Relaxed structures from a DFT study of N on O's site in amorphous Ga-Zn oxide (Ga:Zn = 2:1)

They can include metastable forms and reference structures, such as a clean host or a free molecule. Learned potentials proposed many of the starting structures, and made any amorphous part.

A periodic cell (Ga48NO95Zn24, charge +1), relaxed in r2SCAN:
168
Lattice="12.6909 0 0 0 12.6909 0 0 0 12.6909" pbc="T T T"
Ga 10.47 1.964 0.114
Ga 10.461 11.512 0.135
O 5.366 9.308 0.24
O 11.642 0.419 0.259
O 3.945 2.397 0.255
O 3.297 6.115 0.315
O 8.233 9.858 0.317
Ga 7.713 0.653 0.52
Ga 5.626 3.024 0.511
Ga 7.497 5.525 0.617
O 7.304 7.338 0.59
Zn 0.824 10.28 0.625
Ga 3.948 10.419 0.576
Ga 8.961 8.197 0.653
O 1.137 4.119 0.837
Ga 2.28 2.67 0.953
O 2.67 9.107 1.026
O 8.903 1.908 1.082
O 12.314 8.868 1.359
O 11.483 5.768 1.534
O 11.336 2.659 1.63
O 1.585 1.194 1.84
Zn 5.887 8.141 1.793
O 10.106 10.765 1.791
Ga 12.304 4.146 1.891
Ga 0.136 7.138 1.858
O 7.191 12.223 1.869
Ga 3.188 5.676 2.064
Ga 8.158 10.642 2.114
O 4.199 11.371 2.111
O 6.055 3.143 2.331
O 8.064 5.386 2.348
O 0.62 11.453 2.327
Ga 12.549 0.489 2.437
O 9.6 8.131 2.369
O 3.253 3.891 2.514
Ga 2.877 12.666 2.528
O 1.732 6.649 2.67
Ga 11.089 9.216 2.714
Zn 9.706 1.981 2.849
O 4.496 7.047 2.792
Zn 2.844 8.319 2.853
O 6.891 9.394 2.905
O 10.741 0.394 3.043
O 4.263 1.119 3.007
Zn 5.657 12.383 3.088
Ga 7.314 4.049 3.314
Ga 4.508 2.865 3.409
O 0.001 4.215 3.644
Zn 9.015 6.668 3.565
O 12.004 7.581 3.674
O 8.519 2.857 4.046
O 8.647 10.909 4.002
Ga 0.947 10.793 4.095
O 0.314 1.047 4.226
O 1.691 9.081 4.179
O 11.585 10.319 4.167
Ga 10.295 11.712 4.164
O 2.457 11.942 4.167
O 9.992 5.339 4.547
Zn 5.191 6.303 4.459
Zn 11.788 5.75 4.568
Ga 7.664 9.427 4.586
Ga 12.635 2.742 4.676
O 6.618 4.992 4.733
Ga 0.593 7.895 5.049
O 5.026 2.963 5.141
O 8.454 7.854 5.053
O 5.586 12.315 5.112
Ga 9.468 3.813 5.332
O 10.946 2.683 5.517
O 3.553 5.495 5.472
Zn 3.784 11.513 5.518
O 0.663 6.156 5.644
Zn 1.466 0.402 5.721
O 1.222 3.142 5.917
Ga 1.927 4.869 5.949
O 10.488 12.277 5.939
O 0.803 11.164 5.981
Zn 4.9 1.33 6.086
O 5.375 7.313 6.129
O 6.692 9.86 6.106
Ga 6.456 3.789 6.228
O 3.614 9.804 6.318
Zn 11.74 10.321 6.373
O 3.23 0.486 6.58
Ga 10.957 1.221 6.636
Ga 6.482 11.645 6.6
Ga 9.172 8.018 6.743
O 0.073 8.631 6.708
O 9.801 9.733 6.736
O 8.383 4.082 6.771
Ga 5.165 9.003 6.769
Ga 4.378 6.046 7.041
O 6.515 2.088 7.091
O 10.528 6.803 7.149
O 8.057 12.398 7.051
O 0.04 1.081 7.234
Zn 1.867 10.015 7.225
Ga 9.558 11.393 7.525
O 5.593 4.764 7.586
Ga 0.952 2.891 7.829
O 2.046 4.512 7.788
Zn 9.092 5.478 7.861
Ga 7.951 1.385 7.971
O 5.298 11.564 7.98
O 9.819 1.49 8.065
Ga 11.939 7.64 8.062
O 8.14 7.283 8.168
O 11.498 11.283 8.204
O 3.364 6.805 8.353
Zn 3.163 0.449 8.509
O 12.045 3.4 8.607
O 5.36 8.694 8.623
Ga 0.132 12.514 8.625
O 2.045 1.961 8.947
O 2.009 9.116 8.898
O 1.738 11.712 8.892
Ga 1.941 5.857 9.017
O 0.217 6.437 9.037
Ga 6.688 7.588 9.277
O 9.117 11.023 9.317
Ga 5.943 4.423 9.379
Ga 3.648 8.453 9.42
O 7.428 0.796 9.634
Zn 11.044 2.045 9.559
Zn 11.703 4.996 9.557
O 11.101 8.42 9.58
O 7.517 3.538 9.726
O 9.744 5.44 9.718
Zn 10.878 10.374 9.829
Ga 5.085 11.389 9.77
O 4.392 0.418 10.124
O 5.952 6.113 10.095
Zn 9.425 7.526 10.098
O 12.176 0.573 10.185
O 4.753 3.314 10.219
Zn 2.812 3.086 10.259
Ga 1.94 10.429 10.341
Zn 5.96 1.78 10.38
Ga 8.119 12.013 10.426
O 3.841 10.222 10.467
O 2.081 4.879 10.603
O 7.661 8.382 10.626
Ga 8.929 4.045 10.715
O 6.553 11.105 10.903
O 3.592 7.504 10.969
O 10.076 2.623 11.138
O 1.181 9.058 11.448
O 11.891 4.866 11.524
Zn 4.696 5.998 11.649
Zn 12.021 8.502 11.603
Ga 0.512 0.512 11.72
O 11.331 10.428 11.683
Zn 3.529 0.892 11.769
O 1.724 1.92 11.841
Ga 6.827 9.509 11.836
Ga 0.975 5.174 12.01
N 1.558 11.601 11.977
O 10.22 7.513 12.12
O 8.943 12.415 12.074
O 6.44 1.61 12.332
Ga 2.376 7.797 12.317
O 8.999 4.928 12.373
Ga 10.671 5.754 12.544
O 2.889 11.919 12.611
O 5.997 4.738 12.652
O 0.72 6.881 12.662

A periodic cell (Ga48NO95Zn24, charge +1), relaxed in HSE06:
168
Lattice="12.6909 0 0 0 12.6909 0 0 0 12.6909" pbc="T T T"
Ga 10.478 1.958 0.102
Ga 10.455 11.518 0.125
O 11.632 0.412 0.227
O 5.364 9.333 0.244
O 3.944 2.382 0.266
O 3.308 6.134 0.32
O 8.223 9.851 0.323
Ga 7.713 0.65 0.512
Ga 5.618 3.023 0.522
Ga 7.498 5.519 0.625
O 7.302 7.329 0.601
Zn 0.839 10.275 0.631
Ga 3.942 10.429 0.591
Ga 8.95 8.194 0.658
O 1.144 4.101 0.824
Ga 2.265 2.641 0.921
O 2.675 9.113 1.035
O 8.918 1.883 1.07
O 12.311 8.866 1.353
O 11.503 5.76 1.528
O 11.332 2.667 1.605
Zn 5.888 8.151 1.792
O 10.1 10.771 1.779
O 1.591 1.183 1.852
Ga 12.315 4.134 1.877
Ga 0.14 7.14 1.851
O 7.197 12.228 1.868
Ga 3.195 5.684 2.06
Ga 8.158 10.647 2.11
O 4.198 11.412 2.096
O 6.059 3.144 2.336
O 0.618 11.44 2.345
O 8.063 5.382 2.353
O 9.603 8.133 2.366
Ga 12.574 0.469 2.478
O 3.273 3.912 2.517
Ga 2.894 0 2.564
O 1.732 6.646 2.657
Ga 11.087 9.22 2.702
Zn 9.721 1.98 2.83
O 4.496 7.051 2.8
Zn 2.839 8.307 2.861
O 6.9 9.399 2.903
O 4.269 1.137 3.042
O 10.768 0.395 3.055
Zn 5.667 12.403 3.088
Ga 7.319 4.046 3.318
Ga 4.511 2.888 3.417
O 12.686 4.19 3.629
Zn 9.02 6.667 3.574
O 12.01 7.581 3.662
O 8.539 2.865 4.031
O 8.654 10.909 3.994
Ga 0.959 10.78 4.103
O 0.339 1.056 4.24
O 1.688 9.069 4.191
O 11.579 10.312 4.16
Ga 10.299 11.707 4.159
O 2.462 11.931 4.175
Zn 11.802 5.741 4.522
Zn 5.177 6.296 4.474
O 10.002 5.341 4.557
Ga 7.671 9.429 4.578
Ga 12.638 2.743 4.69
O 6.613 4.984 4.73
O 5.028 2.974 5.146
Ga 0.577 7.892 5.051
O 8.451 7.861 5.056
O 5.592 12.316 5.116
Ga 9.473 3.814 5.328
O 10.946 2.675 5.515
O 3.548 5.488 5.501
Zn 3.792 11.521 5.536
O 0.662 6.154 5.626
Zn 1.469 0.388 5.738
O 1.208 3.158 5.932
O 10.488 12.274 5.931
Ga 1.919 4.878 5.967
O 0.802 11.153 5.979
Zn 4.908 1.334 6.076
O 5.358 7.312 6.136
O 6.684 9.857 6.087
Ga 6.459 3.795 6.232
O 3.62 9.807 6.324
Zn 11.734 10.316 6.367
O 3.238 0.49 6.589
Ga 10.957 1.214 6.63
Ga 6.49 11.636 6.591
Ga 9.159 8.022 6.747
O 0.058 8.623 6.707
O 9.791 9.732 6.737
O 8.387 4.092 6.758
Ga 5.167 9.003 6.769
O 8.061 12.389 7.04
O 6.532 2.09 7.08
Ga 4.378 6.046 7.058
O 0.032 1.076 7.237
O 10.51 6.814 7.16
Zn 1.872 9.997 7.224
Ga 9.558 11.39 7.518
O 5.598 4.767 7.594
Ga 0.936 2.898 7.835
O 2.025 4.521 7.8
Zn 9.086 5.487 7.862
Ga 7.952 1.368 7.957
O 5.321 11.547 7.974
O 9.816 1.482 8.051
Ga 11.921 7.641 8.064
O 8.129 7.291 8.17
O 11.489 11.281 8.198
O 3.36 6.798 8.367
Zn 3.14 0.456 8.519
O 12.035 3.397 8.612
O 5.355 8.68 8.617
Ga 0.122 12.503 8.62
O 2.039 1.978 8.944
O 2.008 9.111 8.902
O 1.725 11.71 8.897
Ga 1.926 5.869 9.019
O 0.204 6.437 9.025
Ga 6.684 7.593 9.283
O 9.111 11.035 9.306
Ga 5.947 4.43 9.386
Ga 3.648 8.455 9.423
O 7.433 0.8 9.624
Zn 11.036 2.033 9.555
Zn 11.697 4.995 9.563
O 11.091 8.417 9.582
O 9.736 5.439 9.722
O 7.511 3.55 9.754
Zn 10.857 10.365 9.82
Ga 5.085 11.393 9.757
O 4.4 0.42 10.114
O 5.95 6.117 10.093
Zn 9.419 7.518 10.108
O 12.184 0.569 10.175
Zn 2.822 3.116 10.229
O 4.756 3.319 10.213
Ga 1.944 10.421 10.34
Zn 5.972 1.787 10.386
O 3.841 10.226 10.436
Ga 8.111 12.015 10.416
O 2.069 4.892 10.604
O 7.648 8.382 10.636
Ga 8.932 4.049 10.725
O 6.552 11.103 10.888
O 3.601 7.523 10.98
O 10.082 2.632 11.136
O 11.89 4.881 11.529
O 1.185 9.055 11.454
Zn 12.015 8.519 11.611
Ga 0.509 0.488 11.712
Zn 4.705 6.013 11.655
O 11.315 10.431 11.674
Zn 3.534 0.88 11.765
O 1.724 1.889 11.843
Ga 6.822 9.522 11.837
Ga 0.97 5.178 12.014
N 1.573 11.591 11.971
O 10.212 7.509 12.133
O 8.927 12.402 12.066
O 6.439 1.615 12.342
Ga 2.381 7.801 12.321
O 9 4.933 12.379
Ga 10.669 5.755 12.553
O 2.884 11.899 12.575
O 5.999 4.733 12.666
O 0.733 6.881 12.666

A periodic cell (Ga48O96Zn24), relaxed in r2SCAN:
168
Lattice="12.6909 0 0 0 12.6909 0 0 0 12.6909" pbc="T T T"
Ga 10.436 1.999 0.082
O 3.87 2.345 0.131
Ga 10.435 11.527 0.098
O 11.593 0.449 0.183
O 3.379 6.209 0.348
O 5.43 9.296 0.348
O 8.27 9.848 0.276
Ga 7.693 0.65 0.508
Ga 5.542 2.992 0.452
O 7.324 7.304 0.539
Ga 7.485 5.488 0.588
Ga 8.964 8.179 0.635
Zn 1.236 10.579 0.587
O 1.181 4.24 0.833
Ga 2.245 2.729 0.858
O 3.392 11.965 0.853
O 8.886 1.91 1.067
O 2.775 9.15 1.186
Ga 4.236 10.366 1.229
O 12.388 8.901 1.358
O 11.55 5.809 1.5
O 11.336 2.696 1.583
Zn 5.972 8.05 1.846
O 10.116 10.772 1.765
O 7.17 12.166 1.819
O 1.516 1.363 1.881
Ga 12.331 4.17 1.868
Ga 0.201 7.171 1.884
Ga 3.225 5.668 2.065
Ga 8.184 10.607 2.087
O 0.576 11.521 2.209
O 6.059 3.113 2.265
O 8.012 5.4 2.337
O 9.685 8.082 2.313
Ga 2.827 0.124 2.431
Ga 12.523 0.562 2.414
O 3.305 3.871 2.461
O 1.78 6.643 2.698
Ga 11.117 9.232 2.662
Zn 9.707 2.026 2.824
O 4.545 7.008 2.829
O 4.347 1.038 2.911
O 7.134 9.215 2.87
O 10.725 0.426 2.999
Zn 2.934 8.29 2.974
O 4.68 10.618 2.983
Zn 5.759 12.336 3.165
Ga 7.286 4.035 3.28
Ga 4.534 2.805 3.351
Zn 9.009 6.689 3.54
O 0.004 4.202 3.628
O 12.035 7.6 3.664
O 8.5 2.861 4.018
Ga 0.908 10.826 4.012
O 8.635 10.954 3.981
O 2.443 11.961 4.013
O 11.598 10.361 4.108
Ga 10.288 11.743 4.129
O 0.296 1.023 4.232
O 1.687 9.121 4.169
O 10.007 5.323 4.452
Zn 5.204 6.263 4.491
Zn 11.797 5.76 4.556
Ga 7.722 9.438 4.608
Ga 12.63 2.731 4.674
O 6.605 4.947 4.723
Zn 3.962 11.033 4.817
O 5.025 2.9 5.082
O 8.469 7.836 5.058
Ga 0.597 7.927 5.051
O 5.544 12.319 5.142
Ga 9.448 3.841 5.297
O 10.914 2.687 5.46
O 3.544 5.491 5.484
O 0.666 6.178 5.636
Zn 1.554 0.373 5.668
O 1.185 3.172 5.922
O 0.809 11.186 5.906
O 10.446 12.292 5.904
Ga 1.913 4.878 5.959
Zn 4.797 1.277 6.063
O 5.385 7.284 6.15
O 6.668 9.876 6.081
Ga 6.425 3.743 6.207
O 3.65 9.822 6.257
Zn 11.744 10.343 6.349
Ga 10.903 1.24 6.597
Ga 6.402 11.655 6.632
O 3.132 0.655 6.653
O 8.364 4.092 6.731
Ga 9.187 7.995 6.75
O 0.027 8.649 6.671
O 9.753 9.739 6.659
Ga 5.171 8.98 6.759
O 6.466 2.067 7.077
Ga 4.365 6.03 7.062
O 10.522 6.746 7.097
O 8.006 12.384 7.064
O 12.667 1.122 7.202
Zn 1.948 10.166 7.212
Ga 9.514 11.378 7.493
O 5.565 4.727 7.569
Ga 0.936 2.887 7.835
O 2.059 4.501 7.792
Zn 9.057 5.458 7.872
Ga 7.885 1.379 7.979
O 9.748 1.532 8.011
Ga 11.927 7.624 8.011
O 5.264 11.639 8.035
O 8.112 7.27 8.143
O 11.453 11.277 8.147
O 3.343 6.829 8.347
Zn 3.113 0.503 8.541
O 12.013 3.463 8.557
O 5.339 8.7 8.614
Ga 0.064 12.536 8.552
O 1.674 11.726 8.791
O 1.95 9.153 8.877
O 1.931 1.964 9.047
Ga 1.952 5.84 9.024
O 0.239 6.461 9.014
Ga 6.667 7.576 9.262
O 9.095 11.038 9.299
Ga 5.938 4.376 9.362
O 11.006 8.437 9.406
Ga 3.603 8.494 9.405
Zn 10.96 2.126 9.466
Zn 11.709 5.043 9.546
O 7.575 3.605 9.635
O 7.349 0.808 9.651
O 9.756 5.486 9.719
Zn 10.858 10.325 9.779
Ga 5.05 11.402 9.804
O 12.017 0.606 10.063
O 5.905 6.091 10.051
Zn 9.438 7.56 10.103
O 4.743 3.271 10.184
O 4.236 0.359 10.263
Ga 1.913 10.514 10.281
Zn 5.79 1.658 10.432
Zn 2.798 3.01 10.387
O 3.784 10.24 10.398
Ga 8.083 12.016 10.406
O 2.137 4.898 10.627
O 7.629 8.37 10.618
Ga 8.928 4.095 10.699
O 6.531 11.093 10.914
O 3.567 7.552 10.964
O 10.077 2.676 11.111
O 11.938 4.944 11.508
Ga 0.347 0.635 11.567
Zn 4.679 6.015 11.609
O 11.271 10.434 11.636
O 1.498 11.898 11.638
O 1.3 9.332 11.652
Zn 3.222 0.449 11.947
O 1.58 1.976 11.855
Ga 6.819 9.501 11.85
Ga 1.011 5.291 11.994
Zn 12.117 8.688 12.012
O 10.259 7.557 12.107
O 8.915 12.426 12.051
O 6.429 1.6 12.323
O 9.028 4.946 12.374
Ga 2.495 7.935 12.402
Ga 10.698 5.8 12.526
O 5.987 4.705 12.605
O 0.812 7.007 12.648

A periodic cell (Ga48NO95Zn24, net moment 1 μB), relaxed in r2SCAN:
168
Lattice="12.6909 0 0 0 12.6909 0 0 0 12.6909" pbc="T T T"
Ga 10.412 2.018 0.084
Ga 10.399 11.552 0.109
O 11.545 0.467 0.215
O 3.885 2.42 0.173
O 3.232 6.105 0.243
O 5.37 9.289 0.3
O 8.223 9.9 0.299
Ga 7.669 0.682 0.484
Ga 5.564 3.052 0.455
Ga 7.465 5.566 0.61
O 7.296 7.374 0.594
Zn 0.942 10.396 0.633
Ga 8.939 8.232 0.653
O 1.095 4.161 0.793
Ga 2.246 2.74 0.903
O 2.558 9.138 0.938
O 3.514 12.024 0.864
O 8.855 1.926 1.068
Ga 4.048 10.277 1.072
O 12.337 8.947 1.315
O 11.509 5.831 1.521
O 11.271 2.731 1.593
Ga 0.194 7.214 1.848
O 10.083 10.822 1.786
O 1.511 1.365 1.909
Ga 12.283 4.189 1.87
Zn 5.882 8.181 1.917
O 7.141 12.249 1.859
Ga 3.217 5.719 2.015
Ga 8.163 10.668 2.113
O 6.046 3.131 2.278
O 8.029 5.41 2.344
O 9.648 8.139 2.336
O 0.564 11.532 2.292
Ga 2.819 0.126 2.423
Ga 12.517 0.556 2.453
O 3.24 3.902 2.452
O 1.802 6.741 2.653
O 4.588 6.88 2.74
Ga 11.107 9.253 2.679
Zn 9.698 2.054 2.817
O 4.33 1.09 2.906
Zn 2.943 8.413 2.916
O 7.084 9.333 2.909
O 4.298 9.885 2.879
O 10.728 0.466 3.044
Zn 5.943 0.057 3.25
Ga 4.486 2.877 3.345
Ga 7.284 4.056 3.284
Zn 9.008 6.705 3.541
O 12.681 4.2 3.621
O 12.012 7.612 3.63
O 8.483 2.863 4.025
Ga 0.927 10.845 4.041
O 8.616 11.03 4.008
O 2.535 11.93 3.995
O 11.566 10.367 4.138
Ga 10.291 11.765 4.15
O 1.627 9.131 4.178
O 0.322 1.026 4.256
Zn 5.173 6.237 4.444
O 9.991 5.343 4.483
Zn 11.789 5.768 4.518
Ga 7.751 9.484 4.625
Zn 4.071 10.869 4.582
Ga 12.616 2.733 4.677
O 6.602 4.947 4.733
Ga 0.551 7.945 5.049
O 5.057 2.867 5.053
O 8.474 7.866 5.053
O 5.546 12.276 5.064
Ga 9.44 3.843 5.303
O 10.903 2.688 5.466
O 3.539 5.434 5.46
O 0.649 6.189 5.607
Zn 1.601 0.399 5.655
O 1.169 3.177 5.918
Ga 1.886 4.887 5.945
O 0.828 11.233 5.907
O 10.444 12.308 5.93
Zn 4.789 1.273 6.071
O 5.371 7.249 6.108
O 6.682 9.875 6.099
Ga 6.431 3.738 6.204
O 3.733 9.863 6.172
Zn 11.76 10.377 6.372
Ga 10.904 1.256 6.624
Ga 6.357 11.642 6.629
O 3.133 0.704 6.68
O 8.361 4.084 6.744
O 12.64 8.65 6.661
Ga 5.182 8.941 6.715
O 9.74 9.754 6.677
Ga 9.175 8.013 6.753
Ga 4.355 5.996 7.028
O 7.968 12.383 7.037
O 6.457 2.054 7.059
O 10.499 6.771 7.147
Zn 2.065 10.274 7.133
O 12.66 1.139 7.225
Ga 9.494 11.4 7.479
O 5.559 4.71 7.564
Ga 0.911 2.899 7.835
O 2.026 4.508 7.777
Zn 9.05 5.467 7.869
Ga 7.874 1.365 7.966
O 9.735 1.518 8.03
Ga 11.912 7.653 8.042
O 5.228 11.702 8.039
O 8.1 7.284 8.15
O 11.455 11.303 8.162
O 3.345 6.794 8.315
Zn 3.101 0.521 8.569
O 11.981 3.47 8.557
O 5.342 8.701 8.575
Ga 0.071 12.562 8.584
O 2.04 9.19 8.71
O 1.682 11.75 8.801
O 1.908 1.978 9.049
Ga 1.936 5.842 9.013
O 0.224 6.471 9.016
Ga 6.652 7.586 9.264
Ga 3.609 8.475 9.345
O 9.069 11.053 9.281
Ga 5.917 4.393 9.364
Zn 10.955 2.128 9.494
O 11.033 8.444 9.511
O 7.337 0.81 9.641
Zn 11.688 5.05 9.551
O 7.536 3.599 9.667
O 9.725 5.494 9.721
Zn 10.833 10.376 9.776
Ga 5.012 11.392 9.805
O 12.037 0.631 10.103
O 5.893 6.104 10.053
Zn 9.399 7.554 10.096
O 4.723 3.284 10.19
Ga 1.886 10.446 10.232
O 4.239 0.364 10.291
Zn 5.803 1.689 10.402
Zn 2.782 3.01 10.376
O 3.768 10.205 10.402
Ga 8.051 12.012 10.399
O 2.056 4.854 10.592
O 7.609 8.38 10.624
Ga 8.897 4.112 10.714
O 3.531 7.507 10.89
O 6.505 11.088 10.899
O 10.035 2.683 11.116
O 1.12 9.051 11.269
O 11.888 4.935 11.512
Ga 0.358 0.521 11.629
Zn 4.643 6.016 11.606
O 11.211 10.451 11.642
Zn 11.987 8.6 11.711
N 1.286 11.582 11.781
O 1.685 1.802 11.89
Ga 6.789 9.502 11.858
Zn 3.399 0.588 12.031
Ga 0.982 5.258 11.996
O 8.87 12.436 12.047
O 10.205 7.563 12.112
Ga 2.34 7.885 12.231
O 6.389 1.624 12.317
O 8.988 4.977 12.38
Ga 10.669 5.809 12.543
O 5.977 4.764 12.621
O 0.708 6.958 12.645

A periodic cell (Ga48NO95Zn24, net moment 1 μB), relaxed in HSE06:
168
Lattice="12.6909 0 0 0 12.6909 0 0 0 12.6909" pbc="T T T"
Ga 10.407 2.018 0.067
Ga 10.39 11.561 0.091
O 11.521 0.47 0.169
O 3.886 2.425 0.186
O 3.242 6.113 0.249
O 5.38 9.302 0.303
O 8.219 9.894 0.302
Ga 7.664 0.675 0.475
Ga 5.564 3.055 0.462
Ga 7.471 5.563 0.618
O 7.302 7.367 0.605
Ga 8.936 8.232 0.657
Zn 0.965 10.401 0.652
O 1.095 4.145 0.784
Ga 2.238 2.723 0.896
O 2.566 9.14 0.938
O 3.505 12.016 0.866
O 8.859 1.904 1.054
Ga 4.054 10.275 1.077
O 12.338 8.945 1.309
O 11.526 5.827 1.518
O 11.251 2.752 1.561
Ga 0.201 7.214 1.849
O 10.082 10.831 1.771
O 1.518 1.355 1.923
Ga 12.285 4.179 1.858
Zn 5.888 8.187 1.918
O 7.15 12.254 1.861
Ga 3.223 5.723 2.015
Ga 8.167 10.673 2.107
O 6.045 3.136 2.281
O 8.025 5.406 2.349
O 9.653 8.146 2.334
O 0.576 11.522 2.313
Ga 2.838 0.126 2.429
Ga 12.556 0.538 2.511
O 3.248 3.911 2.456
O 1.806 6.739 2.647
Ga 11.108 9.259 2.668
Zn 9.713 2.053 2.792
O 4.586 6.883 2.752
O 4.341 1.093 2.906
Zn 2.951 8.408 2.919
O 7.091 9.343 2.907
O 4.3 9.888 2.878
O 10.762 0.471 3.053
Zn 5.96 0.074 3.257
Ga 4.486 2.881 3.344
Ga 7.286 4.052 3.287
Zn 9.012 6.705 3.546
O 12.668 4.177 3.609
O 12.02 7.615 3.617
O 8.501 2.869 4.006
O 8.63 11.028 3.998
O 2.544 11.929 3.995
O 11.569 10.366 4.126
Ga 0.949 10.832 4.053
Ga 10.3 11.763 4.143
O 1.632 9.118 4.187
O 0.347 1.04 4.282
O 9.997 5.342 4.489
Zn 11.797 5.763 4.481
Zn 5.158 6.229 4.463
Ga 7.76 9.489 4.616
Zn 4.083 10.868 4.584
Ga 12.615 2.739 4.697
O 6.59 4.934 4.73
O 5.053 2.865 5.049
Ga 0.543 7.94 5.046
O 8.468 7.873 5.051
O 5.556 12.275 5.065
Ga 9.441 3.841 5.296
O 10.901 2.683 5.468
O 3.533 5.428 5.489
O 0.65 6.186 5.587
Zn 1.614 0.388 5.674
O 1.155 3.192 5.935
O 0.835 11.222 5.908
O 10.445 12.306 5.921
Ga 1.878 4.895 5.963
Zn 4.793 1.274 6.072
O 5.354 7.246 6.122
O 6.678 9.87 6.082
Ga 6.429 3.738 6.207
O 3.748 9.861 6.173
Zn 11.758 10.371 6.37
Ga 10.903 1.249 6.62
O 12.622 8.638 6.65
Ga 6.363 11.63 6.623
O 3.142 0.706 6.699
O 8.359 4.089 6.73
Ga 5.19 8.938 6.721
O 9.729 9.754 6.669
Ga 9.16 8.018 6.753
O 6.468 2.053 7.047
Ga 4.352 5.993 7.048
O 7.971 12.376 7.022
O 10.476 6.774 7.139
Zn 2.086 10.272 7.137
O 12.652 1.137 7.232
Ga 9.494 11.396 7.469
O 5.558 4.705 7.569
Ga 0.893 2.907 7.845
O 2.005 4.518 7.787
Zn 9.037 5.477 7.862
Ga 7.872 1.348 7.951
O 9.729 1.512 8.015
Ga 11.886 7.647 8.028
O 5.254 11.678 8.038
O 8.08 7.289 8.138
O 11.445 11.301 8.154
O 3.342 6.785 8.336
Zn 3.074 0.53 8.588
O 11.969 3.47 8.564
O 5.338 8.691 8.575
Ga 0.059 12.552 8.579
O 2.053 9.188 8.711
O 1.668 11.746 8.809
Ga 1.915 5.854 9.013
O 0.205 6.471 8.995
O 1.903 2.001 9.054
Ga 6.652 7.589 9.267
O 9.061 11.066 9.266
Ga 5.919 4.4 9.368
Ga 3.613 8.473 9.355
Zn 10.942 2.118 9.487
O 11.002 8.442 9.477
O 7.337 0.811 9.628
Zn 11.679 5.053 9.556
O 7.527 3.61 9.692
O 9.714 5.496 9.72
Zn 10.81 10.357 9.764
Ga 5.01 11.393 9.799
O 5.892 6.108 10.048
O 12.048 0.638 10.09
Zn 9.399 7.547 10.107
O 4.726 3.289 10.187
Ga 1.882 10.431 10.232
O 4.247 0.363 10.288
Zn 5.811 1.696 10.405
Zn 2.788 3.042 10.359
O 3.763 10.216 10.394
Ga 8.041 12.012 10.384
O 2.042 4.874 10.595
O 7.603 8.375 10.631
Ga 8.897 4.122 10.717
O 3.554 7.529 10.909
O 6.504 11.081 10.885
O 10.034 2.697 11.108
O 1.125 9.034 11.266
O 11.886 4.95 11.516
Ga 0.35 0.523 11.623
Zn 4.655 6.029 11.614
O 11.187 10.449 11.631
Zn 11.993 8.63 11.77
N 1.253 11.57 11.771
O 1.692 1.778 11.902
Ga 6.792 9.509 11.857
Zn 3.422 0.599 12.035
Ga 0.974 5.261 12.003
O 8.848 12.424 12.036
O 10.206 7.563 12.126
Ga 2.344 7.884 12.233
O 6.382 1.625 12.327
O 8.991 4.986 12.382
O 5.987 4.761 12.632
Ga 10.67 5.813 12.551
O 0.721 6.955 12.659
